Crystal record: Ni6Au2Sn9Pb3 (Pm)

This crystal was built from Ni3AuSn6 (R-3m; itself a constructed crystal) by replacing 25% of the Sn by Pb in an ordered pattern.

How was it computed?
Structure relaxed by r2SCAN in our DFT code. Also run on that structure: the hybrid HSE06 (our DFT code). Relaxed separately: PBEsol (our DFT code).

Computing times, on virtual CPUs of a shared AMD EPYC server
Method | k-points | One run
r2SCAN (our DFT code) | 8×5×3 | 4.6 min on 2 CPUs
r2SCAN (VASP) | 8×5×3 | not given
PBEsol (our DFT code) | 8×5×3 | 2.7 min on 2 CPUs
r2SCAN (our DFT code, second run) | 8×5×3 | 2.7 min on 2 CPUs
HSE06 (our DFT code) | 8×5×3 | 2.3 min on 16 CPUs
One run is the wall time to compute the 20-atom cell from scratch, at fixed geometry with those k-points, plus any analysis of its bands, orbitals and charges, which differs between methods.

The properties listed below are for a state with no moment on Ni. HSE06 tends to make a metal's bands too wide and its moments too large, so a GGA is often nearer to measurement. The density of states is a broadened average over interpolated bands, and can be 20% or more from the value at the Fermi level itself.

Where are the atoms?
The crystal is monoclinic (Pm). Its primitive cell in fractional coordinates:
a, b, c = 4.31, 7.512, 12.93 Å; α, β, γ = 100.94°, 90°, 90°
Ni 0 0.9933 0.0043
Ni 0.5 0.5067 0.9969
Ni 0.5 0.0785 0.7085
Ni 0 0.5662 0.7125
Ni 0 0.418 0.2902
Ni 0.5 0.9362 0.2905
Sn 0 0.9241 0.7768
Sn 0.5 0.43 0.7806
Sn 0 0.0703 0.2188
Sn 0 0.8008 0.386
Sn 0.5 0.2882 0.3799
Sn 0 0.2096 0.6209
Sn 0 0.6433 0.9223
Sn 0 0.3599 0.0769
Sn 0.5 0.8566 0.0786
Pb 0.5 0.5748 0.2231
Pb 0.5 0.7049 0.6136
Pb 0.5 0.1403 0.9234
Au 0 0.4873 0.4966
Au 0.5 0.0109 0.4996

What does the calculation predict?
Property | Method and value
Formation energy (eV/atom) | r2SCAN gives −0.093, PBEsol gives −0.164
Volume per atom (Å³) | r2SCAN gives 20.55, PBEsol gives 20.21
Density of states within 0.4 eV of E_F (states/eV per atom) | r2SCAN gives 0.39, HSE06 gives 0.33, PBEsol gives 0.41

It has no band gap in r2SCAN, and the states at the Fermi level are mainly Sn p and Ni d. It has none in HSE06 either.

What is known of its stability?
At 0 K, the machine-learned potential PET-OMat-S finds no imaginary vibration in a supercell of 40 atoms. Its r2SCAN energy of mixing from Ni3AuSn6 and Ni3AuPb6 in the R-3m structure is +15 meV/atom.